Relaxed surfaces of NpB6O12 (C2/c)

Miller indices refer to the conventional cell with roughly a = 27.0 Å, b = 4.3 Å, c = 10.1 Å, beta = 133.4°. A slab's termination, or an adsorbate's site, needn't be the most stable one. Unless it was free, the lattice is the bulk crystal's, which may come from another functional.

A (001) slab (24 B, 4 Np and 48 O atoms, net moment 4 μB), relaxed in r2SCAN+rVV10:
76
Lattice="4.2498 0 0 2.1249 13.4901 0 0 0 29.763" pbc="T T F"
O 1.876 11.319 7.661
O 1.509 1.739 8.538
O 3.642 0.734 8.71
B 2.249 0.629 8.796
B 4.428 1.872 8.755
O 3.864 3.095 8.939
O 3.943 12.901 9.124
B 4.41 4.302 9.25
O 1.504 4.441 9.422
O 3.633 5.413 9.396
Np 1.874 11.702 9.356
B 2.287 5.553 9.509
O 3.946 10.482 9.625
O 1.743 6.8 9.66
B 2.306 7.999 9.928
B 4.38 9.264 9.913
O 1.528 9.142 9.952
O 3.641 8.14 10.152
O 6.081 12.054 11.07
O 0.306 1.476 11.314
O 2.756 5.315 12.257
O 4.872 4.307 12.421
B 2.015 4.2 12.51
B 4.09 5.449 12.491
O 4.656 6.66 12.71
O 2.45 2.983 12.829
B 4.106 7.892 12.911
Np 0.28 1.771 13.036
O 4.885 9.01 12.991
O 2.76 8.033 13.061
O 2.454 0.559 13.249
B 1.981 9.15 13.162
O 2.532 10.377 13.383
B 1.97 11.588 13.605
B 4.146 12.835 13.584
O 2.753 12.729 13.675
O 4.887 11.725 13.852
O 4.561 2.073 14.757
O 3.939 4.978 15.006
O 1.487 8.817 15.911
O 3.622 7.812 16.088
B 2.229 7.707 16.179
B 4.405 8.953 16.158
O 3.843 10.164 16.38
O 1.796 6.493 16.514
B 4.394 11.391 16.601
Np 3.97 5.281 16.727
O 3.615 12.509 16.702
O 5.739 11.531 16.772
O 1.8 4.068 16.934
B 2.268 12.65 16.852
O 3.844 0.392 17.053
B 4.41 1.602 17.272
O 3.628 2.744 17.342
B 2.234 2.851 17.253
O 1.494 1.737 17.506
O 3.944 5.575 18.449
O 4.543 8.487 18.693
O 2.734 12.402 19.611
B 1.994 11.278 19.85
O 4.846 11.4 19.811
B 4.068 12.542 19.835
O 2.507 0.251 20.103
O 2.429 10.059 20.138
B 1.963 1.499 20.254
O 2.745 2.611 20.341
O 0.617 1.638 20.367
Np 4.5 8.84 20.407
B 4.09 2.749 20.513
O 2.431 7.64 20.639
O 4.635 3.957 20.824
B 4.072 5.18 21.008
B 2.001 6.423 20.967
O 4.858 6.317 21.053
O 2.741 5.313 21.225
O 4.499 9.223 22.101

A (001) slab (36 B, 6 Np and 72 O atoms, net moment 6 μB), relaxed in r2SCAN+rVV10 with the first 40 atoms held:
114
Lattice="4.2498 0 0 2.1249 13.4901 0 0 0 37.1141" pbc="T T F"
O 4.571 2.081 14.762
O 3.929 4.971 15.001
O 1.483 8.827 15.908
O 3.618 7.823 16.087
B 2.224 7.715 16.17
B 4.401 8.965 16.154
O 3.84 10.175 16.384
O 1.789 6.499 16.495
B 4.392 11.405 16.593
Np 3.958 5.289 16.719
O 3.613 12.523 16.684
O 5.738 11.544 16.755
B 2.267 12.662 16.846
O 1.789 4.079 16.943
O 3.84 0.403 17.055
B 4.401 1.613 17.285
B 2.224 2.862 17.269
O 3.618 2.755 17.351
O 1.483 1.75 17.531
O 3.929 5.607 18.437
O 4.571 8.497 18.677
O 2.767 12.353 19.583
B 2.026 11.241 19.845
O 4.882 11.348 19.763
B 4.099 12.491 19.83
O 2.535 0.211 20.059
O 2.461 10.024 20.171
B 1.983 1.441 20.268
O 0.637 1.58 20.43
O 2.762 2.559 20.359
Np 4.541 8.814 20.395
B 4.108 2.698 20.521
O 2.461 7.605 20.619
O 4.659 3.928 20.731
B 2.026 6.388 20.944
B 4.099 5.138 20.96
O 4.882 6.281 21.027
O 2.767 5.276 21.206
O 4.571 9.132 22.113
O 3.929 12.022 22.352
O 1.885 11.309 7.661
O 1.519 1.731 8.539
O 3.652 0.726 8.71
B 2.26 0.621 8.796
B 4.438 1.863 8.756
O 3.875 3.086 8.939
O 3.954 12.893 9.121
B 4.42 4.294 9.251
O 1.515 4.433 9.423
O 3.644 5.405 9.396
Np 1.885 11.695 9.355
B 2.297 5.545 9.509
O 3.957 10.475 9.626
O 1.754 6.793 9.66
B 2.317 7.992 9.928
B 4.392 9.256 9.913
O 1.54 9.135 9.952
O 3.652 8.132 10.151
O 6.092 12.05 11.068
O 0.311 1.478 11.32
O 2.762 5.32 12.258
O 4.878 4.312 12.424
B 2.022 4.205 12.512
B 4.096 5.454 12.492
O 4.661 6.664 12.712
O 2.457 2.989 12.834
B 4.111 7.897 12.91
Np 0.288 1.776 13.041
O 4.89 9.015 12.989
O 2.764 8.038 13.06
B 1.986 9.156 13.159
O 2.46 0.565 13.253
O 2.536 10.382 13.381
B 1.974 11.593 13.604
B 4.15 12.84 13.584
O 2.757 12.734 13.673
O 4.891 11.729 13.848
O 3.608 2.374 23.266
O 1.493 1.369 23.441
B 4.35 1.263 23.53
B 2.276 2.51 23.511
O 1.714 3.721 23.733
O 3.915 0.048 23.861
B 2.264 4.948 23.955
O 3.61 5.088 24.125
O 1.486 6.065 24.054
Np 3.962 12.327 24.073
B 4.388 6.207 24.204
O 1.793 11.114 24.28
O 3.838 7.439 24.402
B 4.404 8.649 24.622
B 2.228 9.898 24.602
O 3.622 9.791 24.691
O 1.488 8.784 24.856
O 3.938 12.625 25.794
O 2.407 2.053 26.046
O 4.847 5.971 26.963
B 4.108 4.847 27.201
O 2.71 4.969 27.162
B 1.932 6.111 27.186
O 4.543 3.628 27.488
O 2.496 7.311 27.454
B 1.953 8.558 27.606
O 4.856 8.698 27.718
O 2.735 9.67 27.691
Np 2.365 2.409 27.759
B 4.079 9.809 27.864
O 0.296 1.211 27.993
O 4.625 11.017 28.176
B 6.24 13.482 28.318
B 4.061 12.24 28.359
O 4.847 13.377 28.404
O 2.73 12.372 28.575
O 2.365 2.794 29.454
